Relaxed structures: TiSi3 on amorphous Al2O3

The learned potential PET-MAD made the oxide and the electrode by melting and quenching. DFT then relaxed the atoms toward forces of 0.1 eV/Å.

A periodic stack of oxide and electrode (Al58O87Si61Ti20), relaxed in r2SCAN:
226
Lattice="10.5 0 0 0 10.5 0 0 0 28.6491" pbc="T T T"
O 0.78 6.511 0.101
O 9.053 5.599 0.181
Al 1.562 2.782 0.278
O 6.408 6.597 0.312
O 8.84 8.177 0.31
Al 8.464 10.01 0.337
O 3.332 2.319 0.582
Al 4.717 1.21 0.758
O 1.883 9.295 0.767
O 0.13 3.757 0.895
O 4.179 10.016 0.942
O 0.816 1.246 1.08
Al 5.148 5.596 1.067
O 3.549 6.266 1.246
Al 7.439 7.662 1.242
Al 10.452 5.476 1.447
O 6.989 9.303 1.405
Al 9.318 2.292 1.667
O 8.638 0.592 1.755
O 5.934 1.325 1.986
Al 2.876 9.563 2.206
O 7.944 3.347 2.293
O 5.847 4.884 2.464
O 1.175 6.135 2.621
Al 7.068 0.003 2.68
Al 0.759 0.796 2.764
Al 2.847 6.462 2.811
O 7.424 6.928 2.839
Al 7.706 5.044 2.964
O 9.453 5.446 3.016
Al 6.592 2.512 3.149
O 2.518 0.499 3.182
O 10.422 2.286 3.227
O 0.065 9.845 3.295
O 2.986 8.159 3.37
O 3.376 5.094 3.732
O 7.41 1.17 4.017
O 6.18 9.321 3.966
O 5.229 2.947 4.135
Al 0.203 6.092 4.112
Al 5.158 4.742 4.21
Al 6.652 7.618 4.256
O 7.188 4.588 4.585
O 5.37 6.507 4.719
Al 0.255 2.952 4.854
O 0.54 7.623 4.944
Al 0.101 9.373 4.92
Al 2.642 0.797 4.982
O 0.851 4.688 5.032
Al 2.503 8.191 5.21
O 1.792 2.258 5.286
Al 2.653 4.813 5.348
O 4.341 0.867 5.455
O 1.786 9.795 5.487
Al 5.379 9.946 5.489
Al 7.98 1.193 5.683
O 9.212 2.662 5.688
O 7.537 7.653 5.782
O 9.218 10.114 5.779
Al 5.04 2.57 5.94
O 4.26 4.29 5.935
O 2.828 6.551 5.942
O 4.249 8.625 5.907
Al 7.895 3.874 6.053
Al 4.558 6.886 6.24
O 6.816 2.492 6.315
O 6.815 10.354 6.45
Al 8.049 9.125 6.659
O 8.142 5.14 7.152
Al 7.45 6.656 7.409
O 5.591 6.647 7.663
O 8.148 8.151 8.101
Si 0.509 0.207 8.399
Si 4.392 2.43 8.392
Si 2.698 0.79 8.694
Si 0.163 2.398 9.082
Si 3.535 4.394 9.343
Si 5.104 6.174 9.32
Si 1.149 4.643 9.436
Si 4.012 9.661 9.701
Si 6.059 1.996 10.128
Ti 8.123 8.365 10.079
Si 10.458 9.206 10.196
Si 6.268 10.151 10.169
Si 7.164 5.946 10.434
Si 8.773 2.539 10.548
Si 3.701 7.607 10.699
Si 3.563 1.408 10.819
Ti 9.529 5.044 10.98
Si 8.882 0.288 11.125
Ti 1.23 0.629 11.094
Si 1.608 6.416 11.247
Si 0.787 3.148 11.329
Si 4.189 3.904 11.57
Si 9.733 7.394 11.63
Ti 6.908 3.748 11.845
Si 1.534 8.713 12.213
Si 6.905 9.294 12.318
Ti 4.102 9.954 12.388
Si 5.252 1.867 12.53
Si 5.139 7.753 12.678
Si 5.402 5.488 12.847
Ti 2.627 2.398 13.042
Si 2.475 5.026 12.962
Ti 7.605 6.832 12.976
Ti 9.741 1.985 13.111
Ti 9.591 9.429 13.105
Si 8.762 4.469 13.446
Si 1.224 0.428 13.724
Ti 0.224 6.549 13.713
Si 7.3 2.34 13.927
Si 0.655 4.039 14.207
Si 3.562 8.468 14.549
Si 3.904 5.869 14.614
Si 1.13 8.7 14.648
Si 3.545 0.599 14.691
Si 7.628 9.166 14.787
Ti 6.324 4.612 15.022
Si 6.023 0.382 15.133
Si 3.991 3.216 15.221
Si 6.411 7.219 15.33
Si 8.597 5.821 15.42
Si 10.036 0.433 15.46
Ti 1.543 2.209 15.728
Ti 9.143 3.119 15.7
Ti 9.693 8.201 16.07
Si 6.66 2.343 16.338
Si 2.695 4.963 16.518
Ti 0.215 5.229 16.626
Ti 2.181 9.837 16.637
Ti 4.226 7.175 16.68
Si 1.618 7.248 16.864
Si 4.792 9.838 16.909
Si 3.747 1.505 17.198
Si 8.602 1.335 17.413
Si 6.526 5.813 17.377
Ti 4.927 3.83 17.662
Si 10.494 2.934 17.896
Si 8.698 6.465 17.917
Si 8.536 9.547 18.067
Si 1.691 1.374 18.367
Si 7.137 2.93 18.734
Si 2.744 8.236 18.904
Si 6.161 9.797 18.855
Ti 2.367 5.596 19.037
Si 4.878 6.171 19.023
Si 10.23 5.078 19.13
Si 0.92 9.872 19.065
Ti 0.012 7.628 19.178
Si 3.411 2.591 19.449
Si 5.545 1.491 19.767
Si 9.247 3.09 19.912
Si 4.874 8.272 20.138
O 2.332 5.662 21.123
O 10.081 7.407 21.184
O 6 1.504 21.405
O 5.066 4.11 21.666
O 7.56 3.967 21.891
Al 0.842 6.318 21.883
O 7.158 6.859 21.876
Al 3.718 5.152 22.046
Al 6.407 5.293 22.123
Al 8.631 7.833 22.127
O 7.886 9.402 22.094
Al 9.27 3.808 22.25
Al 6.831 0.208 22.348
Al 5.746 8.024 22.521
Al 6.112 2.919 22.659
O 0.013 4.989 22.78
O 4.784 6.426 22.782
O 5.37 9.844 22.963
O 1.411 7.221 23.3
O 7.285 1.561 23.418
O 2.985 4.704 23.616
O 9.053 7.422 23.846
O 4.658 2.219 23.871
O 6.26 4.519 23.869
Al 4.397 0.36 23.986
O 9.306 3.329 23.986
O 2.726 0.379 24.323
O 6.309 7.666 24.267
Al 2.603 6.381 24.425
Al 3.117 3.173 24.504
Al 0.197 4.407 24.599
Al 5.695 5.986 24.602
Al 8.332 2.086 24.703
Al 0.125 7.393 24.716
O 1.381 3.011 24.808
O 3.027 8.157 25.039
Al 7.876 7.535 25.244
O 0.394 9.141 25.218
O 1.036 5.88 25.277
Al 2.103 9.634 25.327
O 5.307 0.364 25.544
O 9.621 1.12 25.509
O 4.172 6.047 25.485
Al 5.374 2.106 25.753
O 7.865 9.272 25.81
O 7.11 2.284 25.937
Al 0.37 2.302 26.088
O 3.948 3.099 26.089
O 6.848 6.241 26.094
Al 9.53 9.921 26.091
O 9.454 7.245 26.29
Al 4.16 7.612 26.258
O 10.046 3.842 26.431
Al 6.361 9.896 26.586
O 5.066 8.826 27.149
O 2.346 9.989 27.067
O 1.256 1.783 27.451
Al 6.582 5.433 27.593
O 7.442 3.982 27.74
O 3.133 7.396 27.661
O 7.268 0.284 27.829
Al 7.269 2.151 27.758
O 9.958 10.088 27.802
O 5.404 2.048 27.902
Al 3.951 3.385 27.855
Al 9.222 3.981 28.016
Al 9.761 7.032 27.993
O 2.388 4.299 28.143
O 4.989 4.781 28.164
Al 3.36 9.099 28.233
Al 1.091 0.104 28.314
O 8.895 2.286 28.523
Al 2.423 6.03 28.454

A periodic stack of oxide and electrode (Al58O87Si61Ti20), relaxed in r2SCAN:
226
Lattice="10.5 0 0 0 10.5 0 0 0 28.0202" pbc="T T T"
O 9.729 0.981 0.071
O 7.012 2.608 0.239
O 2.181 1.821 0.29
O 6.563 7.63 0.427
O 2.01 9.901 0.531
Al 1.968 7.992 0.674
Al 8.079 1.316 0.894
Al 0.145 10.02 0.907
O 3.85 8.071 0.958
O 4.953 3.719 1.088
Al 6.766 4.303 1.138
O 0.093 3.177 1.316
Al 1.202 4.667 1.305
O 2.046 6.366 1.449
O 0.389 8.348 1.62
Al 2.265 0.852 1.72
O 10.15 5.444 1.905
Al 6.972 7.331 2.16
O 6.448 5.68 2.331
O 0.688 0.503 2.447
O 8.482 0.828 2.491
Al 4.002 3.426 2.543
O 7.765 3.673 2.465
Al 9.492 3.902 2.538
Al 10.251 7.039 2.606
Al 4.271 8.336 2.643
O 2.467 4.302 2.689
O 3.488 1.685 2.782
O 8.55 7.502 2.976
O 5.982 8.589 2.998
Al 2.463 6.024 3.119
Al 9.856 1.128 3.501
O 3.42 9.599 3.532
O 3.912 6.87 3.572
O 9.963 2.883 3.929
Al 6.946 4.616 3.923
O 0.991 6.63 3.863
O 4.995 3.829 3.953
Al 4.006 0.703 4.144
O 8.764 5.269 4.347
O 5.736 0.596 4.572
Al 6.184 9.368 4.663
Al 8.222 6.979 4.754
O 6.558 6.268 4.864
O 9.757 0.265 5.084
Al 4.883 6.724 5.141
O 7.444 3.375 5.22
O 7.662 8.749 5.285
Al 9.385 3.885 5.352
Al 3.105 9.105 5.434
O 4.822 8.494 5.505
O 3.096 0.395 5.648
Al 4.116 3.885 5.566
Al 6.501 1.952 5.739
Al 0.774 6.706 5.656
O 9.711 7.563 5.651
O 2.552 3.11 5.924
O 1.96 7.972 5.925
Al 9.251 9.245 5.894
O 0.352 4.988 6.022
O 4.039 5.526 5.975
O 4.904 2.48 6.336
O 10.047 2.733 6.641
O 7.602 1.051 6.676
Al 9.305 1.16 6.662
Al 3.279 1.696 6.94
Al 1.16 3.66 7
O 9.703 10.039 7.477
O 1.897 2.216 8.095
Si 4.475 0.15 8.636
Si 2.406 5.37 8.656
Si 10.264 7.094 9.133
Si 2.897 7.648 9.129
Si 10.125 9.449 9.074
Si 2.129 9.925 9.179
Si 5.334 2.292 9.636
Si 1.151 2.191 9.671
Si 0.378 4.416 9.71
Si 6.236 5.774 9.809
Si 4.234 4.406 9.904
Si 7.56 3.164 9.955
Si 8.169 8.015 10.135
Si 6.268 9.553 10.161
Si 4.855 7.647 10.467
Ti 8.728 5.533 10.736
Si 8.677 10.253 10.809
Si 4.313 0.584 10.955
Si 9.304 2.162 11.092
Ti 1.728 6.195 11.079
Ti 0.642 0.289 11.256
Si 0.168 8.18 11.333
Si 2.61 8.904 11.27
Ti 6.749 1.178 11.65
Si 2.606 2.007 11.789
Si 6.637 4.261 11.936
Si 6.514 6.711 12.145
Ti 0.702 3.767 12.215
Si 3.383 4.339 12.174
Si 3.75 6.838 12.523
Ti 5.073 9.143 12.565
Ti 8.52 8.435 12.67
Si 10.36 6.312 12.969
Si 8.816 4.223 13.172
Si 4.534 1.144 13.349
Ti 8.927 1.613 13.602
Ti 1.868 8.499 13.636
Si 6.367 2.669 13.765
Si 10.407 10.136 13.849
Si 7.026 10.191 13.815
Ti 5.244 5.095 14.025
Ti 1.837 1.276 14.139
Ti 2.119 5.786 14.249
Si 6.584 7.629 14.397
Si 8.59 6.247 14.719
Si 4.202 7.66 14.681
Si 0.514 3.469 14.796
Si 3.096 3.575 14.835
Si 3.533 10.032 14.882
Si 0.36 7.146 15.51
Ti 7.851 3.69 15.635
Ti 8.745 9.06 15.59
Si 7.364 1.112 15.657
Ti 4.608 1.825 15.867
Si 0.954 9.623 16.011
Ti 5.677 9.591 16.041
Ti 10.069 1.369 16.165
Si 3.922 5.739 16.196
Si 6.265 5.372 16.493
Si 2.171 1.283 16.752
Si 6.964 7.609 16.838
Ti 2.939 8.043 16.787
Si 10.012 3.919 16.931
Ti 1.537 5.347 16.919
Si 3.337 3.529 17.256
Ti 9.033 6.273 17.34
Si 7.934 0.108 17.686
Si 5.986 3.317 17.758
Si 3.939 10.459 17.796
Si 0.775 7.74 18.014
Si 8.336 2.488 18.192
Si 9.283 8.816 18.199
Si 1.314 2.958 18.365
Si 5.376 8.51 18.414
Si 4.074 6.485 18.582
Si 0.612 5.429 19.201
Si 7.496 7.923 19.4
Si 5.263 4.689 19.574
Si 9.23 4.244 19.763
Si 7.419 5.635 19.8
Si 2.172 7.132 19.819
Al 3.575 0.007 20.285
O 2.106 9.909 20.916
O 4.28 1.601 20.951
O 7.586 8.539 21.013
O 7.311 0.929 21.128
O 4.608 4.264 21.204
O 9.757 0.895 21.358
O 9.644 3.599 21.398
O 4.837 9.765 21.467
Al 8.553 10.013 21.514
Al 8.557 2.142 21.584
Al 5.666 0.824 21.745
O 1.704 1.932 21.685
Al 0.846 0.174 21.784
Al 3.313 2.811 21.813
Al 7.262 6.932 21.948
O 10.067 9.049 22.01
Al 0.733 3.271 22.201
O 5.401 7.044 22.156
O 2.149 4.33 22.398
Al 5.262 5.311 22.496
Al 4.549 8.518 22.639
O 6.995 5.142 22.693
O 8.163 2.508 23.31
O 8.124 10.057 23.337
O 5.88 1.339 23.386
O 7.962 7.489 23.516
Al 9.312 8.668 23.529
O 3.758 2.808 23.616
O 0.917 0.116 23.659
O 3.091 8.64 23.677
Al 7.972 4.218 23.802
O 0.394 2.842 23.925
Al 2.989 4.357 23.956
O 4.515 5.266 24.119
O 5.461 8.955 24.127
Al 7.533 1.008 24.252
Al 1.57 9.158 24.388
O 9.383 4.97 24.532
O 0.085 8.218 24.722
Al 0.201 1.285 24.772
Al 4.899 1.939 24.789
Al 6.834 8.098 24.77
Al 0.273 4.128 25.123
O 1.88 4.934 25.203
Al 4.005 9.439 25.17
O 9.091 0.776 25.342
O 7.111 4.284 25.341
O 3.817 0.711 25.421
O 6.414 1.037 25.691
Al 5.472 5.071 25.721
O 6.334 6.741 25.836
O 2.319 9.465 25.949
O 7.879 8.731 26.048
O 4.854 3.336 26.144
O 1.161 1.546 26.192
Al 8.555 4.733 26.398
Al 10.461 7.707 26.448
O 9.932 3.583 26.6
O 9.228 6.481 26.707
O 4.982 9.023 26.654
Al 2.425 5.608 26.83
Al 8.782 10.231 26.78
Al 2.597 0.62 26.889
O 4.171 6.036 26.887
Al 5.882 0.03 27.062
Al 7.593 7.053 27.113
O 1.53 7.153 27.089
O 10.075 9.155 27.366
Al 4.917 7.542 27.627
Al 0.555 2.516 27.71
Al 5.263 2.602 27.745
O 1.725 4.311 27.712
O 7.414 5.218 27.747
O 4.643 0.97 27.881
O 7.409 10.454 27.945

A periodic stack of oxide and electrode (Al58O87Si61Ti20), relaxed in r2SCAN:
226
Lattice="10.5 0 0 0 10.5 0 0 0 28.5737" pbc="T T T"
O 3.242 1.991 0.141
O 8.489 8.396 0.149
O 10.413 10.495 0.189
O 8.133 1.942 0.433
O 5.939 0.347 0.485
O 5.833 7.58 0.524
Al 6.702 9.136 0.486
Al 6.757 6.116 0.726
Al 9.623 7.255 0.884
Al 9.635 1.249 0.986
Al 3.862 6.333 1.234
Al 2.189 1.602 1.517
Al 2.076 8.851 1.526
O 5.381 5.276 1.587
O 0.506 2.1 1.747
O 8.262 6.391 1.723
Al 7.089 1.101 1.811
O 0.654 7.689 1.773
O 2.533 5.376 2.244
O 3.439 7.823 2.2
O 7.021 9.746 2.244
O 2.391 10.473 2.155
O 6.191 2.465 2.419
O 8.851 0.975 2.587
Al 5.881 4.07 2.892
O 2.776 2.347 3.007
Al 1.279 6.489 3.028
Al 10.223 1.659 3.435
Al 2.821 4.055 3.419
O 10.22 5.752 3.445
Al 8.461 6.14 3.446
O 7.253 4.818 3.814
Al 2.625 0.631 3.889
Al 7.008 9.159 3.87
O 4.478 4.363 3.988
Al 3.769 8.015 4.018
O 8.245 7.822 4.097
O 0.822 0.472 4.232
O 5.641 8.09 4.231
O 9.857 3.07 4.268
O 1.896 7.579 4.276
O 3.562 9.704 4.461
O 1.742 4.719 4.656
Al 10.409 4.567 4.83
O 7.051 10.456 5.236
O 3.145 1.347 5.431
O 4.001 6.808 5.483
Al 7.466 4.593 5.628
Al 4.526 5.122 5.588
O 8.902 5.726 5.566
Al 8.766 7.537 5.774
Al 0.352 10.212 5.802
O 5.697 2.596 5.879
O 10.226 8.483 5.917
Al 5.626 7.495 5.956
Al 1.435 7.806 6.003
O 6.12 5.644 6.136
Al 7.11 1.615 6.171
O 9.771 0.899 6.35
O 8.124 3.09 6.307
Al 3.55 10.195 6.254
Al 4.09 2.389 6.444
O 0.324 3.922 6.539
Al 1.833 4.788 6.536
O 1.902 9.496 6.469
O 3.458 4.063 6.556
O 7.3 8.061 6.634
O 4.984 9.126 6.744
Al 9.765 2.553 6.861
O 1.526 6.404 6.946
Al 6.66 9.707 6.881
O 7.069 0.676 7.726
O 3.864 1.069 7.659
Si 3.256 1.178 9.217
Si 9.697 2.328 9.249
Si 5.047 4.46 9.23
Ti 7.385 0.953 9.836
Si 2.439 9.607 9.78
Si 1.487 2.648 9.918
Si 2.826 4.612 9.932
Si 8.38 4.185 10.052
Si 5.721 6.629 10.112
Si 5.182 2.061 10.305
Si 7.611 9.006 10.618
Si 10.367 7.618 10.829
Si 4.073 8.246 10.797
Si 0.489 10.114 10.857
Si 5.509 10.217 10.934
Si 1.896 6.437 11.05
Si 10.162 5.152 11.283
Ti 7.929 6.601 11.444
Ti 2.919 1.163 11.744
Ti 10.045 1.979 11.733
Si 4.351 3.855 11.763
Si 7.581 2.932 11.865
Ti 1.772 4.038 12.257
Si 5.454 5.935 12.387
Si 7.849 0.6 12.472
Ti 2.213 8.6 12.496
Ti 9.441 9.116 12.63
Ti 5.55 1.635 12.841
Si 6.7 8.449 12.793
Si 4.565 9.56 13.018
Si 1.029 0.255 13.111
Si 3.103 6.138 13.182
Ti 0.297 6.633 13.348
Si 9.889 4.084 13.393
Si 7.395 5.048 13.514
Si 3.4 2.61 13.821
Si 8.32 7.196 14.098
Si 9.541 0.685 14.195
Ti 7.991 2.698 14.392
Ti 0.993 2.382 14.465
Si 0.601 8.821 14.583
Si 1.295 4.836 14.748
Ti 2.898 0.022 14.884
Si 5.027 5.581 14.925
Si 2.911 7.871 14.905
Ti 7.603 9.758 14.936
Si 5.388 0.447 15.078
Si 5.504 3.053 15.068
Si 9.612 3.92 15.987
Si 6.526 7.046 16.08
Si 1.083 6.676 16.265
Si 3.799 4.08 16.532
Ti 9.526 1.395 16.661
Si 1.679 1.524 16.695
Si 6.943 1.62 16.744
Si 0.683 9.847 16.699
Si 8.435 5.798 16.831
Ti 3.681 6.628 16.959
Ti 5.644 9.31 16.966
Ti 1.392 4.042 17.107
Ti 4.294 1.613 17.22
Si 3.058 9.201 17.173
Ti 6.082 4.53 17.375
Si 8.413 9.518 17.414
Si 9.832 7.54 17.657
Si 9.776 3.144 18.416
Si 5.685 6.922 18.619
Si 8.147 4.729 18.913
Si 1.862 5.875 18.922
Si 9.849 0.581 18.977
Si 2.516 2.394 18.986
Si 5.301 0.219 19.102
Si 6.422 2.332 19.065
Si 4.433 3.65 19.108
Si 1.178 9.465 19.056
Si 6.892 8.955 19.25
Si 3.062 0.298 19.697
Si 0.975 3.859 19.82
Si 0.334 7.374 19.822
Si 3.946 5.965 20.051
O 8.961 0.802 20.419
Ti 6.227 4.73 20.355
Al 8.293 9.725 21.277
Al 7.929 2 21.407
O 3.35 6.442 21.704
O 9.967 9.322 21.776
O 6.692 3.283 21.987
O 6.618 5.742 21.998
O 7.32 0.43 22.217
O 4.739 1.099 22.236
O 1.127 1.451 22.219
Al 9.629 7.527 22.202
O 5.183 8.667 22.214
O 2.467 9.688 22.199
Al 2.945 1.187 22.306
O 3.497 3.317 22.295
O 7.927 8.195 22.271
O 9.096 3.05 22.38
Al 3.421 8.2 22.468
Al 0.776 10.187 22.461
Al 5.135 2.778 22.641
Al 6.419 7.377 22.573
O 9.24 5.792 22.708
Al 7.896 4.571 22.806
Al 2.901 4.916 22.784
Al 5.759 10.293 22.793
Al 0.319 2.924 22.861
O 1.16 4.581 23.132
O 0.211 7.47 23.758
Al 0.019 5.724 23.932
O 3.152 7.713 24.068
O 2.934 1.122 24.172
O 0.477 10.11 24.169
O 3.787 5.16 24.294
O 6.036 7.216 24.301
O 5.349 2.717 24.388
O 7.511 4.692 24.501
O 5.496 10.36 24.526
O 0.418 2.438 24.618
Al 1.407 0.844 25.025
Al 4.348 6.81 24.989
Al 4.42 1.349 25.138
Al 0.812 8.507 25.114
Al 6.875 6.037 25.335
Al 4.707 4.05 25.409
O 10.229 5.127 25.55
Al 0.057 3.418 26.038
O 1.982 9.602 26.014
O 3.627 2.845 26.114
O 5.357 5.538 26.104
Al 5.441 9.521 26.099
O 1.596 7.101 26.219
O 8.166 6.807 26.297
O 4.402 8.106 26.333
O 10.07 9 26.44
O 4.548 0.454 26.706
O 1.206 1.377 26.772
Al 8.476 8.467 26.949
O 9.08 3.486 26.978
Al 9.023 5.366 27.028
Al 2.796 8.175 27.029
O 6.921 9.295 27.002
O 1.392 4.045 27.205
Al 2.405 2.605 27.281
Al 0.837 10.046 27.41
O 5.959 2.772 27.489
Al 1.415 5.853 27.469
Al 7.571 3.196 27.909
Al 5.002 1.458 28.092
O 7.563 5.002 28.163
O 10.246 6.134 28.167
O 2.908 6.459 28.292
O 2.124 9.095 28.381

A periodic stack of oxide and electrode (Al58O87Si61Ti20), relaxed in r2SCAN:
226
Lattice="10.5 0 0 0 10.5 0 0 0 27.9068" pbc="T T T"
O 8.867 5.897 0.007
O 8.095 0.535 0.06
Al 4.835 5.247 0.365
Al 7.598 7.131 0.529
O 5.216 3.435 0.577
O 5.833 6.642 0.63
O 3.096 5.383 0.813
O 4.514 0.772 1.006
O 3.713 8.593 0.981
Al 2.054 7.669 1.076
Al 2.863 10.234 1.147
Al 0.678 2.175 1.242
O 0.599 6.426 1.182
Al 6.833 3.295 1.41
O 6.989 8.663 1.478
Al 8.472 0.738 1.736
O 1.487 3.592 1.745
O 2.08 1.21 1.846
Al 5.28 8.173 1.802
O 1.386 9.223 1.761
O 6.965 1.635 2.235
O 9.768 1.889 2.297
Al 2.022 5.211 2.33
O 8.28 6.77 2.278
O 9.208 9.827 2.4
O 6.703 4.553 2.55
Al 5.371 0.854 2.556
Al 9.996 6.371 2.598
O 2.497 6.928 2.701
Al 8.168 8.506 2.834
Al 2.694 2.587 2.934
O 5.285 9.68 3.043
O 5.162 7.102 3.254
O 3.202 4.27 3.356
Al 0.52 9.283 3.371
O 4.314 1.887 3.53
O 0.487 5.266 3.546
Al 6.447 5.878 3.634
O 9.928 7.83 3.706
Al 10.319 1.761 3.973
O 1.493 2.226 4.217
Al 3.308 7.509 4.159
O 2.006 8.892 4.44
O 10.373 0.073 4.514
O 7.503 8.55 4.512
Al 5.857 9.307 4.732
Al 3.793 4.694 4.944
O 6.158 0.607 5.045
O 5.424 5.24 5.02
O 7.815 5.948 5.002
O 9.107 2.497 5.061
Al 0.995 5.387 5.243
O 2.694 6.064 5.244
Al 4.761 1.857 5.314
Al 8.952 7.452 5.282
O 4.316 8.588 5.324
Al 7.536 1.65 5.599
O 6.395 2.95 5.807
O 3.309 0.78 5.904
Al 2.084 2.21 5.928
O 3.618 3.199 5.859
Al 2.897 9.553 5.862
Al 6.788 4.733 6.007
O 10.434 6.539 5.99
O 0.941 3.86 6.17
Al 9.985 10.484 6.268
O 9.678 8.76 6.441
Al 10.064 2.855 6.623
O 0.603 1.381 6.686
O 8.45 0.722 6.771
Al 0.535 7.805 7.161
O 1.953 8.941 7.263
O 8.958 3.068 7.921
Si 6.054 9.526 7.928
Si 6.863 5.224 8.381
Ti 8.138 1.386 8.728
Si 5.6 1.118 9.105
Si 0.211 6.389 9.115
Si 4.698 5.284 9.278
Si 7.956 9.188 9.3
Si 8.315 6.773 9.435
Ti 2.321 9.433 9.417
Si 3.329 1.299 9.472
Si 0.94 4.092 9.622
Si 10.195 9.892 9.556
Si 3.146 3.595 9.731
Ti 8.93 4.005 9.736
Si 6.633 3.318 9.966
Si 3.608 7.16 10.062
Si 0.128 1.662 10.194
Si 5.127 8.956 10.153
Si 7.006 0.236 10.831
Si 1.222 7.61 10.891
Si 8.56 2.02 11.25
Si 5.11 4.32 11.443
Si 2.043 0.646 11.474
Si 8.407 6.008 11.627
Ti 4.592 0.28 11.828
Ti 7.334 8.38 11.825
Si 10.498 3.969 11.912
Si 9.405 9.958 11.865
Si 3.302 6.136 12.222
Si 2.762 8.913 12.205
Ti 2.77 3.419 12.352
Ti 7.76 3.817 12.764
Si 1.019 5.885 12.845
Si 9.821 7.715 12.792
Ti 0.048 1.589 12.935
Si 5.303 2.459 13.001
Ti 7.477 0.831 13.226
Si 0.863 9.684 13.35
Si 6.879 6.36 13.408
Ti 4.702 7.922 13.428
Si 2.829 1.229 13.766
Ti 4.954 4.863 13.969
Si 9.763 4.469 14.196
Si 7.046 8.941 14.279
Si 5.149 10.444 14.258
Si 2.509 4.977 14.52
Si 9.363 0.06 14.703
Si 1.217 2.981 14.78
Si 6.791 2.692 15.021
Si 9.525 6.922 15.046
Si 2.825 8.908 15.175
Ti 1.211 0.466 15.557
Ti 7.734 5.146 15.597
Si 5.653 6.733 15.606
Ti 9.271 2.405 15.716
Si 0.861 7.937 16.146
Ti 7.3 0.197 16.237
Si 5.003 1.3 16.299
Ti 0.546 5.121 16.271
Ti 3.267 6.515 16.391
Si 7.704 7.757 16.355
Ti 5.098 9.098 16.376
Ti 3.167 3.003 16.505
Si 5.389 4.44 16.475
Si 9.833 0.008 17.132
Si 3.097 0.2 17.201
Si 0.82 2.76 17.461
Si 8.983 4.077 17.61
Ti 9.199 6.467 18.15
Si 8.315 1.911 18.2
Si 6.74 5.545 18.2
Si 1.324 6.929 18.205
Si 3.098 8.489 18.345
Si 8.63 8.892 18.266
Si 6.093 1.036 18.541
Si 2.101 4.692 18.476
Si 5.104 7.375 18.55
Si 4.44 4.364 18.708
Si 6.427 9.302 18.792
Si 10.393 1.261 19.038
Si 3.97 2.072 19.014
O 9.417 6.238 20.115
O 10.445 0.869 20.761
Al 8.965 4.959 21.201
Al 10.161 7.453 21.178
O 1.138 8.462 21.255
O 2.814 0.344 21.356
Al 1.192 10.21 21.406
O 10.088 3.592 21.47
O 7.3 4.761 21.504
Al 3.576 1.948 21.584
Al 9.386 1.96 21.772
O 8.975 8.509 21.839
O 7.694 2.113 21.94
O 4.917 3.179 21.882
O 0.917 6.107 21.868
O 2.473 3.396 22.103
Al 1.033 4.352 22.211
O 6.231 7.453 22.171
Al 6.573 3.404 22.458
Al 2.094 7.347 22.474
O 3.504 6.042 22.65
O 3.489 8.502 22.653
Al 3.896 4.326 22.778
O 9.074 5.886 22.798
Al 7.524 8.663 22.765
Al 7.258 6.107 22.895
Al 4.721 7.313 23.081
Al 3.105 10.151 23.209
O 1.283 10.351 23.179
O 6.957 10.16 23.292
O 3.961 1.183 23.362
O 9.5 1.303 23.415
O 6.058 4.97 23.542
Al 7.682 1.12 23.813
O 0.675 4.584 23.93
Al 10.335 6.204 24.05
O 6.492 2.435 24.085
O 1.126 7.517 24.121
O 7.636 7.505 24.165
Al 0.32 0.681 24.344
Al 4.821 2.169 24.523
O 4.108 3.799 24.472
O 5.048 7.003 24.816
O 3.112 9.474 24.981
O 1.081 2.092 25.157
Al 5.225 5.191 25.166
Al 0.349 3.719 25.412
Al 1.552 8.639 25.545
O 8.1 0.747 25.602
Al 6.642 7.503 25.632
O 9.7 5.994 25.656
O 9.165 3.384 25.811
O 0.596 10.161 25.754
O 4.752 1.354 26.117
O 6.789 5.58 26.079
O 5.795 9.335 26.232
Al 4.21 10.101 26.208
Al 1.478 1.147 26.649
Al 8.327 4.82 26.591
O 4.199 5.006 26.624
Al 7.45 9.929 26.713
O 1.035 4.704 26.764
Al 8.715 1.947 26.902
O 7.816 8.162 26.904
O 1.386 7.628 27.05
O 2.698 2.615 27.313
Al 2.646 4.391 27.291
Al 0.093 6.263 27.255
O 2.728 10.497 27.272
O 0.038 1.72 27.59
Al 4.331 2.062 27.715
O 7.88 3.282 27.873
